Relaxed structures: amorphous Hf0.6Ba0.4O1.6 on 4H-SiC

The learned potential PET-MAD made the insulator by melting and quenching. DFT then relaxed each cell, the stacks only partly.

A periodic stack with two interfaces, and hydrogen caps where the channel is cut (Ba14C120H24Hf21O68Si120), relaxed in r2SCAN:
367
Lattice="9.2284 5.328 0 -9.2284 5.328 0 0 0 46.3561" pbc="T T T"
Si -9.179 5.329 0.025
Si -6.122 5.323 0.029
Si -3.071 5.292 0.007
Si 0.026 5.266 0.001
Si 1.547 7.968 0.021
Si 4.597 7.987 0.003
Si 6.11 5.34 0.057
Si -1.524 7.914 0.067
C 0.007 1.773 0.574
C -4.603 4.425 0.639
C -1.531 4.402 0.594
C 1.552 4.418 0.623
C 4.605 4.417 0.603
C -6.129 7.099 0.604
C 0.017 7.064 0.631
C 3.073 7.101 0.625
C -1.531 9.745 0.563
C 1.554 9.752 0.638
C -3.061 7.071 0.651
C 6.138 7.097 0.65
Si 0.003 1.78 2.488
Si 3.08 1.78 2.497
Si -7.685 4.437 2.523
Si -4.612 4.436 2.518
Si -1.535 4.429 2.499
Si 1.542 4.434 2.497
Si 4.606 4.435 2.499
Si -3.076 7.096 2.527
Si 0.006 7.092 2.523
Si 3.075 7.103 2.507
Si 6.148 7.106 2.523
Si -1.538 9.764 2.509
C -1.538 0.888 3.142
C 1.538 0.888 3.142
C -6.152 3.552 3.142
C -3.076 3.552 3.142
C 0 3.552 3.142
C 3.076 3.552 3.142
C 6.152 3.552 3.142
C -4.614 6.216 3.142
C -1.538 6.216 3.142
C 1.538 6.216 3.142
C 4.614 6.216 3.142
C 0 8.88 3.142
Si -1.538 0.888 5.036
Si 1.538 0.888 5.036
Si -6.152 3.552 5.036
Si -3.076 3.552 5.036
Si 0 3.552 5.036
Si 3.076 3.552 5.036
Si 6.152 3.552 5.036
Si -4.614 6.216 5.036
Si -1.538 6.216 5.036
Si 1.538 6.216 5.036
Si 4.614 6.216 5.036
Si 0 8.88 5.036
C -3.076 1.776 5.666
C 0 1.776 5.666
C 3.076 1.776 5.666
C -7.69 4.44 5.666
C -4.614 4.44 5.666
C -1.538 4.44 5.666
C 1.538 4.44 5.666
C 4.614 4.44 5.666
C 7.69 4.44 5.666
C -3.076 7.104 5.666
C 0 7.104 5.666
C 3.076 7.104 5.666
Si -3.076 1.776 7.554
Si 0 1.776 7.554
Si 3.076 1.776 7.554
Si -7.69 4.44 7.554
Si -4.614 4.44 7.554
Si -1.538 4.44 7.554
Si 1.538 4.44 7.554
Si 4.614 4.44 7.554
Si 7.69 4.44 7.554
Si -3.076 7.104 7.554
Si 0 7.104 7.554
Si 3.076 7.104 7.554
C 0 0 8.178
C -4.614 2.664 8.178
C -1.538 2.664 8.178
C 1.538 2.664 8.178
C 4.614 2.664 8.178
C -6.152 5.328 8.178
C -3.076 5.328 8.178
C 0 5.328 8.178
C 3.076 5.328 8.178
C 6.152 5.328 8.178
C -1.538 7.992 8.178
C 1.538 7.992 8.178
Si 0 0 10.071
Si -4.614 2.664 10.071
Si -1.538 2.664 10.071
Si 1.538 2.664 10.071
Si 4.614 2.664 10.071
Si -6.152 5.328 10.071
Si -3.076 5.328 10.071
Si 0 5.328 10.071
Si 3.076 5.328 10.071
Si 6.152 5.328 10.071
Si -1.538 7.992 10.071
Si 1.538 7.992 10.071
C -3.076 1.776 10.702
C 0 1.776 10.702
C 3.076 1.776 10.702
C -7.69 4.44 10.702
C -4.614 4.44 10.702
C -1.538 4.44 10.702
C 1.538 4.44 10.702
C 4.614 4.44 10.702
C 7.69 4.44 10.702
C -3.076 7.104 10.702
C 0 7.104 10.702
C 3.076 7.104 10.702
H -3.076 1.776 11.772
H 0 1.776 11.772
H 3.076 1.776 11.772
H -7.69 4.44 11.772
H -4.614 4.44 11.772
H -1.538 4.44 11.772
H 1.538 4.44 11.772
H 4.614 4.44 11.772
H 7.69 4.44 11.772
H -3.076 7.104 11.772
H 0 7.104 11.772
H 3.076 7.104 11.772
H -3.076 1.776 15.632
H 0 1.776 15.632
H 3.076 1.776 15.632
H -7.69 4.44 15.632
H -4.614 4.44 15.632
H -1.538 4.44 15.632
H 1.538 4.44 15.632
H 4.614 4.44 15.632
H 7.69 4.44 15.632
H -3.076 7.104 15.632
H 0 7.104 15.632
H 3.076 7.104 15.632
C -3.076 1.776 16.702
C 0 1.776 16.702
C 3.076 1.776 16.702
C -7.69 4.44 16.702
C -4.614 4.44 16.702
C -1.538 4.44 16.702
C 1.538 4.44 16.702
C 4.614 4.44 16.702
C 7.69 4.44 16.702
C -3.076 7.104 16.702
C 0 7.104 16.702
C 3.076 7.104 16.702
Si 0 0 17.333
Si -4.614 2.664 17.333
Si -1.538 2.664 17.333
Si 1.538 2.664 17.333
Si 4.614 2.664 17.333
Si -6.152 5.328 17.333
Si -3.076 5.328 17.333
Si 0 5.328 17.333
Si 3.076 5.328 17.333
Si 6.152 5.328 17.333
Si -1.538 7.992 17.333
Si 1.538 7.992 17.333
C 0 0 19.227
C -4.614 2.664 19.227
C -1.538 2.664 19.227
C 1.538 2.664 19.227
C 4.614 2.664 19.227
C -6.152 5.328 19.227
C -3.076 5.328 19.227
C 0 5.328 19.227
C 3.076 5.328 19.227
C 6.152 5.328 19.227
C -1.538 7.992 19.227
C 1.538 7.992 19.227
Si -3.076 1.776 19.85
Si 0 1.776 19.85
Si 3.076 1.776 19.85
Si -7.69 4.44 19.85
Si -4.614 4.44 19.85
Si -1.538 4.44 19.85
Si 1.538 4.44 19.85
Si 4.614 4.44 19.85
Si 7.69 4.44 19.85
Si -3.076 7.104 19.85
Si 0 7.104 19.85
Si 3.076 7.104 19.85
C -3.076 1.776 21.738
C 0 1.776 21.738
C 3.076 1.776 21.738
C -7.69 4.44 21.738
C -4.614 4.44 21.738
C -1.538 4.44 21.738
C 1.538 4.44 21.738
C 4.614 4.44 21.738
C 7.69 4.44 21.738
C -3.076 7.104 21.738
C 0 7.104 21.738
C 3.076 7.104 21.738
Si -1.538 0.888 22.369
Si 1.538 0.888 22.369
Si -6.152 3.552 22.369
Si -3.076 3.552 22.369
Si 0 3.552 22.369
Si 3.076 3.552 22.369
Si 6.152 3.552 22.369
Si -4.614 6.216 22.369
Si -1.538 6.216 22.369
Si 1.538 6.216 22.369
Si 4.614 6.216 22.369
Si 0 8.88 22.369
C -1.538 0.888 24.262
C 1.538 0.888 24.262
C -6.152 3.552 24.262
C -3.076 3.552 24.262
C 0 3.552 24.262
C 3.076 3.552 24.262
C 6.152 3.552 24.262
C -4.614 6.216 24.262
C -1.538 6.216 24.262
C 1.538 6.216 24.262
C 4.614 6.216 24.262
C 0 8.88 24.262
Si 1.533 4.459 24.836
Si -6.147 7.098 24.816
Si -0.016 1.77 24.861
Si -4.617 4.439 24.896
Si -1.544 4.443 24.898
Si 4.618 4.45 24.89
Si -3.072 7.11 24.887
Si 0 7.109 24.912
Si 3.087 7.104 24.949
Si -1.535 9.767 24.927
Si 1.534 9.756 24.92
Si 6.148 7.104 24.961
C 3.052 1.78 26.706
C 4.596 4.45 26.742
C 1.51 4.474 26.738
C -0.027 1.788 26.808
C -4.622 4.48 26.773
C -1.544 4.457 26.769
C 7.696 4.458 26.828
C -3.09 7.128 26.765
C 0.006 7.119 26.799
C 1.528 9.766 26.808
C -3.074 1.779 26.928
Si 1.52 2.695 26.914
C 3.093 7.102 26.868
Si 4.569 2.691 27.331
Si -6.184 5.342 27.384
Si -3.067 5.356 27.372
Si -0.022 5.358 27.418
Si -1.532 7.997 27.397
Si -4.615 2.736 27.501
Si -1.539 2.725 27.529
Si -9.215 5.332 27.503
Si 3.068 5.282 27.472
Si 6.118 5.274 27.505
Si 1.546 7.989 27.523
O 4.415 2.619 28.939
O 2.915 5.011 29.038
O -0.018 5.325 29.041
O -3.007 5.351 29.028
O -6.146 5.537 29.004
O 0.097 0.182 29.105
O -1.349 2.912 29.139
O -4.61 3.054 29.125
O 5.998 4.94 29.104
O -1.62 7.956 29.054
O 1.551 7.98 29.125
Ba 1.34 2.24 30.111
Hf -3.233 8.432 30.061
Hf -4.711 4.875 30.257
Hf -1.356 4.699 30.384
Ba 3.394 6.747 30.668
Ba 0.223 9.068 30.942
O -4.161 6.762 31.232
O -3.135 4.299 31.535
O -0.21 3.64 31.623
O -6 4.104 31.552
O 6.76 3.962 31.654
O -1.359 6.274 31.774
O 4.862 5.828 32.772
Hf -3.15 6.086 32.896
Ba -2.305 2.425 32.982
O -7.977 5.363 33.148
Ba 0.483 5.431 33.401
O 2.266 7.44 33.352
Hf 6.168 4.425 33.516
Hf -6.324 4.19 33.554
O -4.894 5.601 33.838
O 7.857 5.246 34.043
O -3.193 7.806 33.982
O -2.067 4.768 34.424
O -4.645 2.964 34.472
Hf 3.763 6.46 34.463
Hf 0.298 0.476 34.947
O 2.527 4.761 34.864
O -0.246 2.452 35.142
O 5.194 5.073 35.221
Ba 3.758 2.398 35.345
O -7.154 4.756 35.51
Hf -1.173 4.013 36.01
O 0.113 5.443 36.257
O 2.904 7.054 36.32
Ba -4.93 4.058 36.786
O 8.884 5.225 36.759
Hf 2.162 5.17 36.854
Ba 0.647 8.171 37.083
Ba 6.289 4.83 37.436
O 1.962 3.193 37.471
O -2.33 3.636 37.582
O -4.325 7.728 37.675
O 3.818 5.048 38.011
O 1.447 6.089 38.552
Ba 0.48 1.253 38.827
Hf 3.479 3.23 38.902
O -6.239 6.649 39.525
O 1.771 9.288 39.526
O 6.281 6.628 39.587
O -4.412 4.196 39.662
O -0.557 7.153 39.652
Ba -3.027 6.773 39.767
Hf -2.671 3.225 39.88
O -0.775 3.858 39.999
O 5.113 3.813 40.078
Hf 0.57 5.333 40.103
Ba 3.505 6.916 40.12
O -1.084 9.877 40.053
O 2.136 4.12 40.411
Hf 0.294 8.613 40.651
Hf -5.956 5.184 40.861
Hf 6.36 5.036 41.018
O 1.131 6.527 41.673
O -2.821 3.113 41.861
O -4.527 6.205 41.931
O -7.566 5.829 42.008
O 4.912 6.016 42.093
O 2.912 8.87 42.064
O -1.512 6.311 42.433
O 7.533 5.957 42.516
O -2.827 8.789 42.467
O 0.018 8.843 42.67
Ba 0.028 2.623 42.828
Ba 3.443 3.876 42.939
Hf -3.346 1.934 43.413
Hf -3.247 6.729 43.381
Hf 0.13 6.797 43.448
Hf -7.375 4.44 43.499
Hf 7.634 4.419 43.79
O -1.732 2.52 44.669
O -4.597 2.659 44.724
O 1.624 2.681 44.662
O -3.091 5.338 44.733
O 0.045 5.3 44.704
O 3.039 5.415 44.699
O 6.147 5.417 44.741
O -1.489 7.827 44.717
O -4.374 7.885 44.697
O 1.418 8.011 44.706
O 0.105 10.559 44.701
O -6.148 5.258 44.755
Si -1.567 2.625 46.308
Si 1.575 2.665 46.268
Si 3.06 5.332 46.285
Si -4.578 7.961 46.333

A periodic stack with two interfaces, and hydrogen caps where the channel is cut (Ba14C120H24Hf21O68Si120), relaxed in r2SCAN:
367
Lattice="9.2284 5.328 0 -9.2284 5.328 0 0 0 47.3553" pbc="T T T"
Si -0.021 0.018 0.031
Si -6.145 5.312 0.039
Si 6.159 5.339 0.025
Si -4.575 7.988 0.036
Si 1.548 7.965 0.005
Si -3.019 5.376 0.128
Si -1.485 8.002 0.076
C -0.013 1.816 0.525
C -3.086 1.788 0.621
C 1.555 4.421 0.576
C 4.623 4.434 0.623
C -4.592 4.45 0.627
C -6.127 7.095 0.615
C 0.031 7.09 0.646
C 3.084 7.09 0.601
C 1.532 9.765 0.62
C -1.517 4.453 0.666
C 7.697 4.458 0.653
C -3.049 7.138 0.684
Si -3.078 1.78 2.508
Si -0.004 1.79 2.477
Si -4.61 4.439 2.523
Si -1.529 4.438 2.527
Si 1.541 4.434 2.48
Si 4.613 4.438 2.513
Si 7.692 4.444 2.529
Si -6.148 7.105 2.511
Si -3.073 7.112 2.549
Si 0.01 7.097 2.517
Si 3.077 7.096 2.503
Si 1.534 9.764 2.517
C -1.538 0.888 3.142
C 1.538 0.888 3.142
C -6.152 3.552 3.142
C -3.076 3.552 3.142
C 0 3.552 3.142
C 3.076 3.552 3.142
C 6.152 3.552 3.142
C -4.614 6.216 3.142
C -1.538 6.216 3.142
C 1.538 6.216 3.142
C 4.614 6.216 3.142
C 0 8.88 3.142
Si -1.538 0.888 5.036
Si 1.538 0.888 5.036
Si -6.152 3.552 5.036
Si -3.076 3.552 5.036
Si 0 3.552 5.036
Si 3.076 3.552 5.036
Si 6.152 3.552 5.036
Si -4.614 6.216 5.036
Si -1.538 6.216 5.036
Si 1.538 6.216 5.036
Si 4.614 6.216 5.036
Si 0 8.88 5.036
C -3.076 1.776 5.666
C 0 1.776 5.666
C 3.076 1.776 5.666
C -7.69 4.44 5.666
C -4.614 4.44 5.666
C -1.538 4.44 5.666
C 1.538 4.44 5.666
C 4.614 4.44 5.666
C 7.69 4.44 5.666
C -3.076 7.104 5.666
C 0 7.104 5.666
C 3.076 7.104 5.666
Si -3.076 1.776 7.554
Si 0 1.776 7.554
Si 3.076 1.776 7.554
Si -7.69 4.44 7.554
Si -4.614 4.44 7.554
Si -1.538 4.44 7.554
Si 1.538 4.44 7.554
Si 4.614 4.44 7.554
Si 7.69 4.44 7.554
Si -3.076 7.104 7.554
Si 0 7.104 7.554
Si 3.076 7.104 7.554
C 0 0 8.178
C -4.614 2.664 8.178
C -1.538 2.664 8.178
C 1.538 2.664 8.178
C 4.614 2.664 8.178
C -6.152 5.328 8.178
C -3.076 5.328 8.178
C 0 5.328 8.178
C 3.076 5.328 8.178
C 6.152 5.328 8.178
C -1.538 7.992 8.178
C 1.538 7.992 8.178
Si 0 0 10.071
Si -4.614 2.664 10.071
Si -1.538 2.664 10.071
Si 1.538 2.664 10.071
Si 4.614 2.664 10.071
Si -6.152 5.328 10.071
Si -3.076 5.328 10.071
Si 0 5.328 10.071
Si 3.076 5.328 10.071
Si 6.152 5.328 10.071
Si -1.538 7.992 10.071
Si 1.538 7.992 10.071
C -3.076 1.776 10.702
C 0 1.776 10.702
C 3.076 1.776 10.702
C -7.69 4.44 10.702
C -4.614 4.44 10.702
C -1.538 4.44 10.702
C 1.538 4.44 10.702
C 4.614 4.44 10.702
C 7.69 4.44 10.702
C -3.076 7.104 10.702
C 0 7.104 10.702
C 3.076 7.104 10.702
H -3.076 1.776 11.772
H 0 1.776 11.772
H 3.076 1.776 11.772
H -7.69 4.44 11.772
H -4.614 4.44 11.772
H -1.538 4.44 11.772
H 1.538 4.44 11.772
H 4.614 4.44 11.772
H 7.69 4.44 11.772
H -3.076 7.104 11.772
H 0 7.104 11.772
H 3.076 7.104 11.772
H -3.076 1.776 15.632
H 0 1.776 15.632
H 3.076 1.776 15.632
H -7.69 4.44 15.632
H -4.614 4.44 15.632
H -1.538 4.44 15.632
H 1.538 4.44 15.632
H 4.614 4.44 15.632
H 7.69 4.44 15.632
H -3.076 7.104 15.632
H 0 7.104 15.632
H 3.076 7.104 15.632
C -3.076 1.776 16.702
C 0 1.776 16.702
C 3.076 1.776 16.702
C -7.69 4.44 16.702
C -4.614 4.44 16.702
C -1.538 4.44 16.702
C 1.538 4.44 16.702
C 4.614 4.44 16.702
C 7.69 4.44 16.702
C -3.076 7.104 16.702
C 0 7.104 16.702
C 3.076 7.104 16.702
Si 0 0 17.333
Si -4.614 2.664 17.333
Si -1.538 2.664 17.333
Si 1.538 2.664 17.333
Si 4.614 2.664 17.333
Si -6.152 5.328 17.333
Si -3.076 5.328 17.333
Si 0 5.328 17.333
Si 3.076 5.328 17.333
Si 6.152 5.328 17.333
Si -1.538 7.992 17.333
Si 1.538 7.992 17.333
C 0 0 19.227
C -4.614 2.664 19.227
C -1.538 2.664 19.227
C 1.538 2.664 19.227
C 4.614 2.664 19.227
C -6.152 5.328 19.227
C -3.076 5.328 19.227
C 0 5.328 19.227
C 3.076 5.328 19.227
C 6.152 5.328 19.227
C -1.538 7.992 19.227
C 1.538 7.992 19.227
Si -3.076 1.776 19.85
Si 0 1.776 19.85
Si 3.076 1.776 19.85
Si -7.69 4.44 19.85
Si -4.614 4.44 19.85
Si -1.538 4.44 19.85
Si 1.538 4.44 19.85
Si 4.614 4.44 19.85
Si 7.69 4.44 19.85
Si -3.076 7.104 19.85
Si 0 7.104 19.85
Si 3.076 7.104 19.85
C -3.076 1.776 21.738
C 0 1.776 21.738
C 3.076 1.776 21.738
C -7.69 4.44 21.738
C -4.614 4.44 21.738
C -1.538 4.44 21.738
C 1.538 4.44 21.738
C 4.614 4.44 21.738
C 7.69 4.44 21.738
C -3.076 7.104 21.738
C 0 7.104 21.738
C 3.076 7.104 21.738
Si -1.538 0.888 22.369
Si 1.538 0.888 22.369
Si -6.152 3.552 22.369
Si -3.076 3.552 22.369
Si 0 3.552 22.369
Si 3.076 3.552 22.369
Si 6.152 3.552 22.369
Si -4.614 6.216 22.369
Si -1.538 6.216 22.369
Si 1.538 6.216 22.369
Si 4.614 6.216 22.369
Si 0 8.88 22.369
C -1.538 0.888 24.262
C 1.538 0.888 24.262
C -6.152 3.552 24.262
C -3.076 3.552 24.262
C 0 3.552 24.262
C 3.076 3.552 24.262
C 6.152 3.552 24.262
C -4.614 6.216 24.262
C -1.538 6.216 24.262
C 1.538 6.216 24.262
C 4.614 6.216 24.262
C 0 8.88 24.262
Si 3.077 7.096 24.85
Si -3.067 1.773 24.902
Si -0.011 1.769 24.946
Si 3.074 1.785 24.899
Si -7.697 4.443 24.872
Si -4.608 4.438 24.882
Si -1.548 4.434 24.895
Si 1.537 4.435 24.885
Si 4.616 4.441 24.892
Si 7.687 4.44 24.909
Si -3.083 7.103 24.915
Si -0.005 7.107 24.855
C -0.017 7.115 26.711
C 3.072 7.082 26.706
C 1.53 9.769 26.748
C -3.06 1.766 26.798
C 3.059 1.801 26.807
C -4.615 4.429 26.763
C -1.569 4.44 26.776
C 1.518 4.433 26.768
C 4.608 4.45 26.775
C -3.107 7.103 26.829
C -1.555 9.755 26.803
C -0.034 1.75 26.914
Si -6.154 5.341 27.299
Si -0.04 5.351 27.312
Si 4.611 7.95 27.332
Si 1.54 7.968 27.254
Si 3.063 5.33 27.353
Si 6.144 5.321 27.432
Si -1.551 7.972 27.405
Si -1.583 2.704 27.521
Si 1.508 2.667 27.46
Si 4.596 2.698 27.463
Si -3.093 5.326 27.453
Si -0.012 10.579 27.501
O -0.06 5.42 28.927
O 4.507 7.859 28.948
O 1.634 7.969 28.909
O -6.133 5.313 28.956
O 3.033 5.303 29.025
O -1.416 7.911 29.024
O 1.493 2.804 29.115
O 4.531 2.873 29.097
O -3.096 5.279 29.094
O 6.074 5.29 29.089
O 0 10.288 29.133
O -1.722 2.857 29.174
Hf -6.065 3.631 29.892
Hf 1.299 4.559 30.092
Hf 4.61 4.56 30.328
Hf 0.036 8.386 30.254
Hf -2.305 4.338 30.662
Ba -1.456 0.923 30.905
Ba -5.816 6.819 31.097
O -4.535 4.044 31.208
O 0.884 6.618 31.244
O 1.743 9.346 31.226
O -0.287 4.078 31.29
O 2.814 4.134 31.363
O 4.883 6.174 31.665
O 5.309 3.306 31.82
O -1.055 8.995 31.809
O -2.091 5.897 31.973
O -2.478 2.943 32.415
Hf -4.421 2.633 32.595
Hf -0.124 5.705 32.668
Hf -2.46 7.969 33.113
Ba 0.941 9.125 33.578
Ba 3.757 4.697 33.689
O -6.496 6.636 33.674
O 3.083 7.376 33.748
O -0.703 7.186 33.876
O 0.647 4.581 34.087
O -4.581 4.034 34.163
O 6.576 4.211 34.352
O -3.545 6.736 34.361
Ba -2.124 4.197 34.897
Hf -5.242 5.921 34.929
O 5.184 6.574 35.26
Ba 1.137 2.502 35.379
O -6.774 4.501 35.645
Hf 3.777 7.969 35.563
O -1.232 1.884 35.86
Hf 6.925 5.577 35.86
O -0.444 9.69 36.346
O -5.716 7.033 36.53
O -4.218 3.854 36.697
O 2.272 7.532 36.926
Hf 1.284 9.325 37.107
O 6.476 5.39 37.73
O 1.277 2.993 37.989
O -7.618 5.405 38.428
Hf 2.871 1.877 38.485
Ba -2.818 8.266 38.487
Hf -4.344 4.075 38.656
Ba 2.136 5.463 38.716
Ba -0.887 1.643 38.791
O 3.892 3.541 38.994
O -4.513 5.983 39.051
O -2.687 3.488 39.474
O 3.585 8.424 39.721
O -0.828 7.93 40.182
O 2.553 1.854 40.58
Ba -7.519 4.692 41.003
O 2.939 5.147 41.039
Ba 5.257 6.69 40.981
O -3.483 8.513 41.043
Hf 3.731 3.372 41.138
O 7.912 5.363 41.318
Ba -2.912 5.455 41.375
Hf -1.522 8.753 41.819
O -2.863 3.352 42.926
O -1.475 6.777 42.949
O 0.336 8.917 43.071
O 3.551 3.255 43.249
O 4.838 6.127 43.276
O -7.254 5.777 43.38
O -2.823 9.015 43.611
O -4.225 5.904 43.728
Ba -1.535 1.108 43.804
Ba 1.236 6.036 43.852
Hf -6.028 6.938 44.417
Hf 4.728 4.666 44.45
Hf -2.628 7.206 44.485
Hf 1.253 9.671 44.646
Hf -3.437 3.923 44.683
O 1.82 2.492 45.631
O -4.671 2.797 45.698
O -1.906 2.921 45.676
O 3.179 5.245 45.669
O -6.228 5.256 45.73
O -0.015 5.3 45.698
O 9.183 5.313 45.715
O -4.488 7.937 45.694
O 1.585 8.004 45.698
O 6.128 5.345 45.755
O -2.912 5.516 45.837
O -1.436 7.985 45.815
Si -1.599 2.731 47.304
Si 1.584 2.655 47.254
Si 0.01 5.317 47.293
Si 3.086 5.306 47.31
Si 4.6 7.994 47.344
